Relaxed structures from a DFT study of interstitial H near the interface of SiO2 on Si(001) under 1.5% biaxial compression

They can include metastable forms and reference structures, such as a clean host or a free molecule. Learned potentials proposed many of the starting structures, and made any amorphous part.

A periodic cell (H7O69Si133, charge +1), relaxed in r2SCAN:
209
Lattice="10.7253 0 0 0 10.7253 0 0.5164 0.1638 30.357" pbc="T T T"
O 2.756 8.066 0.117
O 8.164 2.669 0.213
Si 4.367 4.026 0.624
Si 1.608 6.983 0.586
Si 3.872 9.178 0.605
Si 1.273 1.302 0.711
Si 7.133 1.519 0.788
Si 9.277 3.736 0.793
Si 7.322 7.258 0.771
Si 8.991 8.959 0.773
Si 2.768 5.309 1.825
Si 2.796 0.05 1.964
Si 8.197 5.439 1.981
Si 0.091 8.081 1.986
Si 5.477 8.089 1.953
Si 5.593 2.719 2.088
Si 8.175 10.679 2.136
Si 10.744 2.59 2.171
Si 1.461 4.024 3.334
Si 4.139 6.651 3.27
Si 4.157 1.362 3.365
Si 6.886 4.102 3.43
Si 9.565 6.691 3.407
Si 1.441 9.434 3.359
Si 6.721 9.416 3.444
Si 9.48 1.259 3.553
Si 2.801 2.698 4.731
Si 2.804 8.028 4.664
Si 8.146 8.042 4.733
Si 5.439 0.038 4.816
Si 8.161 2.7 4.813
Si 0.159 5.35 4.774
Si 5.464 5.389 4.753
Si 0.147 10.686 4.851
Si 4.138 4.034 6.126
Si 1.493 6.718 6.117
Si 6.815 6.718 6.137
Si 4.099 9.366 6.12
Si 1.477 1.356 6.151
Si 6.803 1.372 6.173
Si 9.534 4.016 6.16
Si 9.48 9.355 6.16
Si 0.131 2.673 7.539
Si 5.466 2.709 7.528
Si 2.813 5.378 7.512
Si 8.164 5.36 7.5
Si 10.846 8.024 7.504
Si 5.467 8.059 7.508
Si 2.788 10.717 7.514
Si 8.157 10.734 7.521
Si 9.498 1.338 8.917
Si 4.126 1.351 8.873
Si 1.478 4.022 8.888
Si 6.83 4.033 8.9
Si 4.148 6.714 8.91
Si 9.514 6.684 8.879
Si 1.438 9.38 8.89
Si 6.798 9.406 8.891
Si 8.152 8.031 10.216
Si 2.814 2.687 10.271
Si 8.154 2.688 10.294
Si 10.852 5.339 10.253
Si 5.5 5.37 10.279
Si 2.787 8.058 10.275
Si 10.838 10.713 10.284
Si 5.457 10.767 10.255
Si 1.476 1.338 11.637
Si 1.468 6.664 11.632
Si 6.85 6.712 11.646
Si 4.117 9.443 11.634
Si 9.46 9.353 11.612
Si 6.763 1.375 11.667
Si 4.169 4.021 11.657
Si 9.524 4.022 11.659
Si 5.492 8.102 12.944
Si 10.874 2.667 13.009
Si 2.85 5.364 13.027
Si 8.188 5.366 13.041
Si 10.776 7.958 12.952
Si 8.078 10.68 12.955
Si 5.464 2.723 13.121
Si 2.797 10.762 13.068
Si 9.433 1.293 14.247
Si 4.21 6.791 14.342
Si 1.391 9.295 14.254
Si 1.528 3.989 14.386
Si 6.766 9.386 14.417
Si 4.122 1.374 14.528
Si 6.857 4.092 14.478
Si 9.503 6.685 14.469
Si 10.718 10.58 15.56
Si 8.212 2.634 15.721
Si 2.762 8.066 15.657
Si 10.918 5.317 15.753
Si 5.679 5.67 15.789
Si 8.139 8.074 15.8
Si 2.99 2.908 15.919
Si 5.468 10.729 15.863
O 1.075 0.838 16.305
Si 9.941 3.594 16.956
Si 4.158 4.547 17.017
Si 1.766 6.48 17.035
Si 7.116 1.127 17.137
Si 3.891 9.488 17.094
Si 9.267 9.605 17.099
Si 0.806 1.972 17.429
O 2.319 2.57 17.447
Si 6.785 7.035 17.407
O 2.979 5.537 17.596
O 8.207 10.736 17.649
H 2.984 10.414 17.825
O 4.923 3.946 18.325
H 9.579 3.956 18.336
O 1.116 7.146 18.377
O 6.608 1.909 18.49
O 9.832 8.873 18.466
Si 5.256 8.39 18.593
O 10.995 1.211 18.762
Si 6.195 3.348 19.088
O 7.467 4.359 19.093
O 9.455 6.292 19.101
Si 10.488 7.546 19.127
Si 7.873 5.927 19.224
O 5.869 9.658 19.48
O 4.684 7.353 19.765
Si 10.7 1.171 20.335
O 5.743 3.201 20.628
O 9.117 1.033 20.729
O 10.876 7.898 20.665
O 7.598 6.267 20.842
Si 5.502 10.245 20.944
O 0.661 10.54 20.914
O 4.606 0.852 20.977
O 0.576 2.512 20.974
O 3.166 2.97 21.319
Si 4.42 7.547 21.349
Si 4.647 2.386 21.484
Si 10.793 9.208 21.593
O 2.937 7.057 21.727
O 4.665 9.098 21.737
O 6.88 10.581 21.705
Si 8.438 0.135 21.896
Si 1.676 3.221 21.906
O 1.415 4.836 21.854
O 9.191 9.399 21.944
Si 6.92 6.028 22.265
O 5.469 6.682 22.264
Si 2.267 5.931 22.671
H 8.293 7.801 22.844
O 5.191 2.551 23.009
O 6.99 4.594 22.958
O 0.861 9.01 22.97
O 8.648 0.843 23.323
O 1.473 2.595 23.378
O 3.458 5.14 23.426
O 7.899 7.05 23.36
O 1.375 6.614 23.833
Si 6.177 3.49 23.879
H 1.929 2.98 24.135
Si 0.788 8.053 24.253
O 9.963 7.809 24.641
O 7.211 2.56 24.677
Si 7.998 1.15 24.763
O 5.342 4.341 24.966
Si 3.876 5.016 24.978
Si 8.568 7.177 25.017
O 6.996 10.656 25.182
O 1.516 8.746 25.476
O 2.747 4.045 25.613
O 8.592 5.717 25.667
O 3.932 6.461 25.677
O 9.211 1.297 25.808
O 7.734 8.223 25.87
O 5.252 8.735 26.041
Si 6.699 9.441 26.215
H 2.908 10.61 26.443
O 0.74 2.604 26.467
Si 4.397 7.553 26.781
Si 2.137 9.421 26.812
Si 9.973 2.159 26.938
Si 2.019 3.465 26.939
O 9.139 3.534 27.169
Si 8.822 5.113 27.196
O 3.111 8.271 27.437
O 3.062 2.498 27.69
O 5.17 4.104 27.72
O 6.867 9.994 27.721
O 10.057 5.95 27.844
O 0.947 9.824 27.818
O 1.64 4.709 27.886
O 5.275 6.773 27.892
O 5.364 1.408 28.007
O 7.473 5.355 28.021
O 10.1 1.208 28.235
Si 4.52 2.742 28.338
Si 5.913 5.38 28.417
Si 6.084 0.191 28.811
Si 0.552 5.459 28.821
Si 10.797 10.627 28.917
O 9.715 9.605 29.548
O 1.305 6.655 29.589
O 4.997 10.002 29.58
H 7.574 7.19 29.689
O 7.116 0.855 29.84
O 10.65 4.396 29.847
O 4.415 3.003 29.927
O 5.726 5.253 30.022
H 2.298 2.463 30.122
O 0.981 0.36 30.159

A periodic cell (H7O69Si133, charge +1), relaxed in r2SCAN:
209
Lattice="10.7253 0 0 0 10.7253 0 0.5164 0.1638 30.357" pbc="T T T"
O 2.762 8.069 0.111
O 8.183 2.676 0.219
Si 4.34 4.039 0.624
Si 1.608 6.994 0.589
Si 3.875 9.179 0.612
Si 1.273 1.305 0.727
Si 7.139 1.535 0.787
Si 9.296 3.739 0.807
Si 7.324 7.261 0.775
Si 8.995 8.96 0.768
Si 2.757 5.317 1.839
Si 2.803 0.053 1.971
Si 8.207 5.444 1.985
Si 0.094 8.09 1.99
Si 5.481 8.09 1.961
Si 5.594 2.736 2.078
Si 8.177 10.683 2.129
Si 10.756 2.597 2.191
Si 4.143 6.652 3.276
Si 4.168 1.371 3.364
Si 1.465 4.032 3.354
Si 6.892 4.107 3.43
Si 9.573 6.696 3.413
Si 1.447 9.438 3.365
Si 6.73 9.421 3.445
Si 9.484 1.256 3.555
Si 2.814 2.702 4.739
Si 2.811 8.032 4.671
Si 8.155 8.048 4.738
Si 5.449 0.046 4.817
Si 8.168 2.702 4.813
Si 0.163 5.358 4.787
Si 5.473 5.392 4.758
Si 0.154 10.689 4.857
Si 4.151 4.037 6.134
Si 1.503 6.723 6.126
Si 6.826 6.722 6.142
Si 4.111 9.371 6.122
Si 1.487 1.359 6.155
Si 6.814 1.375 6.178
Si 9.54 4.018 6.165
Si 9.49 9.356 6.168
Si 0.141 2.677 7.544
Si 5.48 2.712 7.536
Si 2.826 5.382 7.519
Si 8.174 5.362 7.506
Si 0.133 8.027 7.514
Si 5.478 8.065 7.512
Si 2.799 10.72 7.519
Si 8.169 10.738 7.527
Si 9.512 1.341 8.923
Si 4.139 1.352 8.879
Si 1.491 4.023 8.894
Si 6.845 4.034 8.909
Si 4.162 6.719 8.915
Si 9.528 6.683 8.886
Si 1.453 9.383 8.898
Si 6.812 9.408 8.896
Si 8.166 8.032 10.221
Si 2.83 2.69 10.276
Si 8.171 2.69 10.303
Si 10.867 5.341 10.261
Si 5.514 5.375 10.284
Si 2.802 8.06 10.284
Si 10.854 10.716 10.29
Si 5.47 10.768 10.261
Si 1.495 1.34 11.643
Si 1.485 6.664 11.642
Si 4.136 9.442 11.644
Si 9.478 9.352 11.615
Si 6.778 1.375 11.672
Si 4.184 4.026 11.662
Si 9.543 4.023 11.67
Si 6.867 6.713 11.653
Si 10.899 2.669 13.017
Si 2.87 5.366 13.04
Si 8.207 5.369 13.05
Si 10.791 7.958 12.958
Si 5.51 8.099 12.955
Si 8.094 10.676 12.956
Si 5.483 2.731 13.123
Si 2.815 10.764 13.075
Si 9.453 1.289 14.24
Si 1.411 9.292 14.257
Si 1.552 3.989 14.403
Si 4.235 6.787 14.361
Si 6.792 9.378 14.424
Si 4.143 1.384 14.526
Si 6.877 4.094 14.487
Si 9.523 6.684 14.481
Si 10.739 10.582 15.557
Si 8.245 2.636 15.714
Si 2.779 8.065 15.666
Si 10.939 5.318 15.768
Si 5.707 5.667 15.815
Si 8.164 8.071 15.822
Si 5.498 10.741 15.847
Si 3.02 2.91 15.937
O 1.095 0.867 16.268
Si 9.959 3.594 16.971
Si 4.183 4.549 17.047
Si 7.146 1.133 17.124
Si 1.784 6.484 17.056
Si 3.918 9.511 17.068
Si 9.296 9.61 17.111
Si 0.829 1.966 17.428
Si 6.82 7.024 17.445
O 2.342 2.562 17.459
O 2.996 5.536 17.61
O 8.228 10.739 17.649
H 3.016 10.432 17.813
H 9.561 3.959 18.341
O 4.945 3.97 18.369
O 1.132 7.145 18.398
O 6.633 1.926 18.465
O 9.855 8.877 18.477
Si 5.268 8.404 18.563
O 11.032 1.151 18.735
Si 6.21 3.335 19.118
O 7.471 4.364 19.185
O 9.482 6.307 19.163
Si 10.516 7.564 19.163
Si 7.906 5.928 19.304
O 5.887 9.645 19.481
O 4.608 7.384 19.701
Si 10.733 1.182 20.312
O 5.745 3.089 20.64
O 9.147 1.103 20.695
O 10.928 7.951 20.683
O 0.602 2.557 20.877
O 7.665 6.253 20.941
O 4.55 0.753 21.015
Si 5.543 10.211 20.956
O 0.709 10.591 20.964
O 3.175 2.931 21.319
Si 4.407 7.505 21.293
Si 4.632 2.299 21.493
Si 10.803 9.256 21.62
O 1.445 4.862 21.74
O 2.912 7.113 21.724
O 6.902 10.673 21.673
Si 1.676 3.247 21.845
O 4.843 8.989 21.788
Si 8.468 0.204 21.862
O 9.215 9.492 21.89
O 5.371 6.47 22.111
Si 6.848 5.909 22.263
Si 2.254 5.938 22.618
O 6.994 4.457 22.903
O 5.169 2.458 23.024
O 0.817 9.017 23.035
O 8.662 0.915 23.297
O 1.396 2.662 23.324
O 3.421 5.112 23.378
H 6.734 7.723 23.635
O 7.337 6.958 23.651
O 1.356 6.572 23.795
Si 6.156 3.412 23.873
H 1.855 3.025 24.088
Si 0.62 7.938 24.207
O 9.773 7.552 24.293
O 7.173 2.516 24.728
Si 8.027 1.144 24.754
O 5.322 4.32 24.913
Si 3.861 5.007 24.922
Si 8.458 7.096 25.026
O 7.071 10.605 25.158
O 2.734 4.069 25.602
O 3.969 6.474 25.577
O 1.098 8.499 25.619
O 8.541 5.664 25.724
O 9.231 1.302 25.807
O 7.859 8.238 25.96
O 5.351 8.688 25.969
H 2.642 10.465 26.023
Si 6.77 9.434 26.234
O 0.72 2.643 26.468
Si 4.416 7.556 26.696
Si 1.99 9.334 26.693
Si 2.011 3.49 26.931
Si 9.972 2.16 26.954
O 9.107 3.506 27.23
Si 8.794 5.086 27.252
O 3.116 8.307 27.274
O 3.047 2.509 27.675
O 5.154 4.109 27.709
O 6.861 10.014 27.728
O 5.244 6.773 27.844
O 1.647 4.735 27.883
O 10.035 5.929 27.88
O 1.025 9.859 27.863
O 5.341 1.412 28.01
O 7.449 5.35 28.077
O 10.119 1.196 28.237
Si 4.501 2.75 28.333
Si 5.876 5.391 28.414
Si 6.076 0.21 28.82
Si 0.557 5.462 28.833
Si 10.815 10.625 28.934
O 9.731 9.585 29.536
O 1.305 6.67 29.589
O 5.006 10.007 29.592
H 7.566 7.19 29.695
O 7.116 0.884 29.832
O 4.397 3.016 29.922
O 10.69 4.389 29.87
O 5.656 5.292 30.015
H 2.288 2.442 30.109
O 0.944 0.361 30.213

A periodic cell (H7O69Si133, charge +1), relaxed in r2SCAN:
209
Lattice="10.7253 0 0 0 10.7253 0 0.5164 0.1638 30.357" pbc="T T T"
O 2.784 8.089 0.11
O 8.203 2.69 0.219
Si 4.361 4.048 0.624
Si 1.634 7.009 0.585
Si 3.898 9.203 0.598
Si 1.284 1.322 0.725
Si 7.159 1.546 0.782
Si 9.317 3.756 0.797
Si 7.338 7.276 0.771
Si 9.005 8.976 0.765
Si 2.783 5.336 1.837
Si 2.818 0.068 1.963
Si 8.222 5.458 1.976
Si 0.109 8.104 1.98
Si 5.498 8.112 1.955
Si 5.608 2.74 2.074
Si 8.195 10.699 2.13
Si 0.053 2.624 2.189
Si 4.163 6.673 3.273
Si 4.18 1.383 3.362
Si 1.486 4.055 3.353
Si 6.905 4.12 3.42
Si 9.588 6.711 3.405
Si 6.745 9.438 3.444
Si 1.461 9.452 3.357
Si 9.506 1.276 3.549
Si 2.828 2.718 4.735
Si 2.824 8.048 4.666
Si 8.169 8.062 4.732
Si 5.461 0.059 4.816
Si 8.182 2.718 4.806
Si 0.177 5.376 4.783
Si 5.49 5.407 4.752
Si 0.169 10.704 4.852
Si 4.166 4.052 6.13
Si 1.515 6.739 6.123
Si 6.84 6.736 6.137
Si 4.122 9.385 6.12
Si 1.501 1.374 6.151
Si 6.827 1.391 6.172
Si 9.553 4.033 6.159
Si 9.504 9.371 6.162
Si 0.152 2.69 7.539
Si 5.493 2.725 7.531
Si 2.837 5.395 7.515
Si 8.187 5.376 7.503
Si 0.144 8.042 7.51
Si 5.489 8.076 7.508
Si 2.811 10.734 7.516
Si 8.18 10.751 7.522
Si 4.151 1.366 8.875
Si 9.522 1.354 8.919
Si 1.501 4.037 8.889
Si 6.856 4.047 8.905
Si 4.172 6.731 8.911
Si 9.538 6.697 8.882
Si 1.463 9.396 8.894
Si 6.822 9.421 8.892
Si 8.174 8.043 10.218
Si 2.839 2.701 10.272
Si 8.18 2.701 10.299
Si 5.523 5.386 10.28
Si 10.876 5.353 10.258
Si 2.812 8.072 10.28
Si 10.863 10.728 10.285
Si 5.479 10.779 10.259
Si 1.504 1.35 11.638
Si 1.494 6.677 11.639
Si 6.873 6.724 11.65
Si 9.485 9.365 11.611
Si 4.144 9.454 11.643
Si 6.786 1.387 11.669
Si 4.192 4.038 11.658
Si 9.552 4.034 11.667
Si 10.907 2.677 13.012
Si 2.876 5.376 13.037
Si 8.212 5.38 13.045
Si 10.799 7.972 12.955
Si 5.514 8.107 12.955
Si 8.1 10.686 12.953
Si 5.487 2.74 13.12
Si 2.821 10.774 13.074
Si 9.462 1.297 14.236
Si 1.416 9.305 14.26
Si 1.561 3.995 14.398
Si 4.234 6.797 14.363
Si 6.798 9.386 14.421
Si 4.147 1.394 14.528
Si 6.88 4.104 14.481
Si 9.53 6.696 14.473
Si 10.742 10.593 15.562
Si 8.249 2.644 15.704
Si 2.775 8.072 15.673
Si 10.943 5.324 15.754
Si 5.705 5.671 15.812
Si 8.171 8.078 15.817
Si 5.504 10.748 15.846
Si 3.024 2.92 15.942
O 1.089 0.882 16.28
Si 9.952 3.613 16.967
Si 7.154 1.144 17.116
Si 4.186 4.558 17.057
Si 1.775 6.483 17.056
Si 3.92 9.519 17.069
Si 9.297 9.615 17.113
Si 0.823 1.988 17.433
Si 6.829 7.023 17.433
O 2.338 2.58 17.463
O 2.997 5.548 17.614
O 8.23 10.747 17.649
H 3.027 10.439 17.826
H 9.54 3.998 18.328
O 6.64 1.946 18.448
O 4.946 3.991 18.387
O 1.099 7.114 18.401
Si 5.285 8.409 18.547
O 9.85 8.877 18.481
O 11.027 1.183 18.745
Si 6.209 3.339 19.129
O 7.459 4.377 19.232
O 9.444 6.324 19.232
Si 10.498 7.564 19.178
Si 7.862 5.952 19.332
O 5.888 9.641 19.487
O 4.632 7.366 19.693
Si 10.734 1.198 20.322
O 5.732 3.036 20.635
O 9.152 1.123 20.712
O 10.955 7.962 20.684
O 0.613 2.571 20.897
O 7.517 6.344 20.924
O 4.522 0.717 21.045
Si 5.558 10.207 20.964
O 0.718 10.606 20.96
Si 4.387 7.528 21.26
O 3.187 2.948 21.355
Si 4.63 2.266 21.51
Si 10.812 9.269 21.619
O 2.907 7.096 21.708
O 6.907 10.702 21.662
O 4.871 8.961 21.787
Si 8.476 0.206 21.872
Si 1.685 3.211 21.894
O 1.452 4.834 21.876
O 9.224 9.498 21.866
O 5.296 6.376 22.151
Si 6.948 5.978 22.375
H 4.601 5.812 22.743
Si 2.215 5.989 22.667
O 6.926 4.434 22.825
O 5.158 2.434 23.041
O 0.838 9.031 23.025
O 8.681 0.898 23.311
O 1.422 2.57 23.348
O 3.534 5.282 23.402
O 7.457 6.878 23.602
Si 6.173 3.4 23.851
O 1.371 6.627 23.856
H 1.841 2.926 24.137
Si 0.613 8.011 24.251
O 9.788 7.651 24.373
O 7.199 2.526 24.707
Si 8.035 1.14 24.765
O 5.335 4.315 24.898
Si 8.396 7.105 24.928
Si 3.904 5.03 25.004
O 7.063 10.626 25.169
O 2.715 4.096 25.552
O 1.175 8.606 25.612
O 8.584 5.698 25.71
O 4.005 6.472 25.674
O 9.237 1.32 25.817
O 7.796 8.208 25.939
O 5.294 8.758 26.047
Si 6.766 9.428 26.224
H 2.753 10.505 26.153
O 0.74 2.644 26.452
Si 4.427 7.594 26.779
Si 2.035 9.376 26.752
Si 2.018 3.506 26.912
Si 9.981 2.189 26.953
O 9.146 3.55 27.22
Si 8.825 5.137 27.223
O 3.092 8.287 27.35
O 3.09 2.545 27.625
O 5.174 4.156 27.706
O 6.893 10.034 27.718
O 1.661 4.749 27.862
O 10.062 5.965 27.888
O 5.272 6.817 27.916
O 1.035 9.897 27.892
O 5.376 1.448 28.009
O 7.482 5.377 28.071
O 10.132 1.236 28.247
Si 4.53 2.785 28.319
Si 5.92 5.421 28.431
Si 6.105 0.227 28.802
Si 0.577 5.479 28.826
Si 10.808 10.658 28.949
O 9.721 9.613 29.536
O 1.342 6.674 29.587
O 5.022 10.034 29.577
H 7.582 7.212 29.691
O 7.137 0.894 29.83
O 4.393 3.05 29.906
O 10.72 4.4 29.864
O 5.713 5.286 30.032
H 2.298 2.43 30.078
O 0.916 0.382 30.247

A periodic cell (H7O69Si133, charge +1), relaxed in r2SCAN:
209
Lattice="10.7253 0 0 0 10.7253 0 0.5164 0.1638 30.357" pbc="T T T"
O 2.764 8.072 0.111
O 8.186 2.679 0.218
Si 4.343 4.043 0.623
Si 1.611 6.997 0.589
Si 3.878 9.182 0.612
Si 1.276 1.307 0.726
Si 7.142 1.537 0.786
Si 9.299 3.742 0.807
Si 7.327 7.264 0.774
Si 8.998 8.962 0.767
Si 2.76 5.32 1.839
Si 2.805 0.055 1.971
Si 8.21 5.447 1.984
Si 0.096 8.093 1.99
Si 5.484 8.092 1.96
Si 5.596 2.74 2.077
Si 8.179 10.687 2.128
Si 10.759 2.599 2.191
Si 4.146 6.655 3.276
Si 4.171 1.375 3.363
Si 1.467 4.035 3.353
Si 6.894 4.109 3.429
Si 9.575 6.699 3.413
Si 1.45 9.441 3.366
Si 6.733 9.424 3.445
Si 9.487 1.259 3.555
Si 2.816 2.705 4.738
Si 2.814 8.035 4.671
Si 8.157 8.051 4.737
Si 5.452 0.049 4.817
Si 8.17 2.705 4.813
Si 0.166 5.361 4.787
Si 5.476 5.395 4.757
Si 0.156 10.692 4.857
Si 4.154 4.039 6.134
Si 1.505 6.726 6.126
Si 6.828 6.725 6.141
Si 4.113 9.374 6.121
Si 1.489 1.362 6.155
Si 6.816 1.378 6.178
Si 9.543 4.021 6.165
Si 9.493 9.359 6.167
Si 0.144 2.679 7.544
Si 5.483 2.714 7.536
Si 2.828 5.384 7.519
Si 8.176 5.365 7.506
Si 0.135 8.03 7.513
Si 5.48 8.067 7.511
Si 2.801 10.723 7.518
Si 8.171 10.741 7.527
Si 9.514 1.344 8.923
Si 4.141 1.355 8.878
Si 1.494 4.026 8.893
Si 6.847 4.037 8.909
Si 4.164 6.721 8.915
Si 9.53 6.686 8.885
Si 1.455 9.386 8.897
Si 6.814 9.411 8.896
Si 8.169 8.034 10.221
Si 2.833 2.693 10.276
Si 8.173 2.692 10.302
Si 10.87 5.344 10.261
Si 5.517 5.378 10.284
Si 2.805 8.063 10.283
Si 10.856 10.719 10.289
Si 5.473 10.771 10.261
Si 1.497 1.343 11.642
Si 1.488 6.667 11.641
Si 4.138 9.445 11.644
Si 9.48 9.355 11.614
Si 6.781 1.378 11.672
Si 4.187 4.029 11.662
Si 9.546 4.026 11.669
Si 6.87 6.715 11.652
Si 10.901 2.672 13.017
Si 2.873 5.369 13.04
Si 8.21 5.372 13.049
Si 10.794 7.961 12.958
Si 5.513 8.102 12.955
Si 8.096 10.679 12.956
Si 5.486 2.733 13.122
Si 2.818 10.767 13.075
Si 9.455 1.292 14.24
Si 1.414 9.295 14.257
Si 1.555 3.992 14.403
Si 4.237 6.79 14.36
Si 6.795 9.381 14.425
Si 4.145 1.386 14.526
Si 6.88 4.097 14.486
Si 9.526 6.687 14.481
Si 10.741 10.585 15.556
Si 8.247 2.639 15.714
Si 2.782 8.068 15.666
Si 10.942 5.321 15.768
Si 5.709 5.67 15.814
Si 8.167 8.073 15.822
Si 5.501 10.744 15.848
Si 3.022 2.912 15.937
O 1.097 0.87 16.268
Si 9.961 3.597 16.972
Si 4.185 4.552 17.046
Si 7.149 1.137 17.125
Si 1.786 6.486 17.056
Si 3.92 9.514 17.069
Si 9.299 9.613 17.111
Si 0.831 1.968 17.429
Si 6.823 7.026 17.444
O 2.345 2.565 17.459
O 2.999 5.539 17.609
O 8.231 10.742 17.649
H 3.018 10.434 17.814
H 9.562 3.962 18.341
O 4.949 3.973 18.367
O 1.134 7.147 18.398
O 6.636 1.929 18.466
O 9.857 8.88 18.477
Si 5.271 8.406 18.562
O 11.034 1.152 18.734
Si 6.213 3.339 19.118
O 7.473 4.367 19.188
O 9.484 6.31 19.165
Si 10.519 7.567 19.163
Si 7.909 5.931 19.306
O 5.89 9.646 19.481
O 4.611 7.386 19.7
Si 10.733 1.183 20.311
O 5.744 3.094 20.639
O 9.147 1.102 20.692
O 10.932 7.954 20.683
O 0.599 2.56 20.876
O 7.666 6.259 20.943
O 4.553 0.756 21.012
Si 5.545 10.213 20.956
O 0.711 10.595 20.966
O 3.173 2.93 21.319
Si 4.407 7.508 21.292
Si 4.631 2.3 21.492
Si 10.806 9.259 21.621
O 1.446 4.863 21.737
O 2.913 7.114 21.722
O 6.903 10.673 21.674
Si 1.675 3.248 21.843
O 4.84 8.993 21.786
Si 8.469 0.204 21.861
O 9.218 9.493 21.89
O 5.372 6.475 22.113
Si 6.849 5.913 22.264
Si 2.255 5.939 22.615
O 6.993 4.458 22.899
O 5.169 2.46 23.022
O 0.819 9.019 23.036
O 8.666 0.917 23.295
O 1.392 2.664 23.322
O 3.422 5.112 23.375
O 7.331 6.958 23.658
H 6.7 7.7 23.666
O 1.357 6.572 23.793
Si 6.157 3.414 23.87
H 1.854 3.024 24.086
Si 0.618 7.936 24.206
O 9.772 7.549 24.285
O 7.175 2.519 24.725
Si 8.03 1.147 24.752
O 5.323 4.322 24.911
Si 3.863 5.009 24.919
Si 8.459 7.098 25.025
O 7.075 10.609 25.158
O 2.736 4.073 25.602
O 3.971 6.477 25.571
O 1.093 8.493 25.621
O 8.545 5.667 25.726
O 9.234 1.307 25.805
O 7.866 8.242 25.962
O 5.359 8.687 25.962
H 2.634 10.464 26.01
Si 6.775 9.436 26.233
O 0.722 2.648 26.469
Si 4.419 7.558 26.691
Si 1.989 9.335 26.687
Si 2.013 3.494 26.931
Si 9.974 2.164 26.954
O 9.109 3.509 27.232
Si 8.797 5.089 27.254
O 3.121 8.313 27.267
O 3.05 2.512 27.674
O 5.157 4.111 27.708
O 6.861 10.015 27.727
O 5.244 6.776 27.84
O 1.651 4.739 27.883
O 10.037 5.931 27.882
O 1.028 9.861 27.861
O 5.343 1.414 28.009
O 7.451 5.355 28.078
O 10.121 1.197 28.236
Si 4.503 2.753 28.332
Si 5.877 5.395 28.412
Si 6.078 0.212 28.819
Si 0.56 5.465 28.834
Si 10.819 10.627 28.933
O 9.734 9.587 29.535
O 1.307 6.674 29.59
O 5.008 10.011 29.592
H 7.569 7.193 29.695
O 7.119 0.886 29.83
O 4.399 3.02 29.921
O 10.695 4.391 29.871
O 5.656 5.297 30.013
H 2.292 2.444 30.109
O 0.948 0.363 30.211
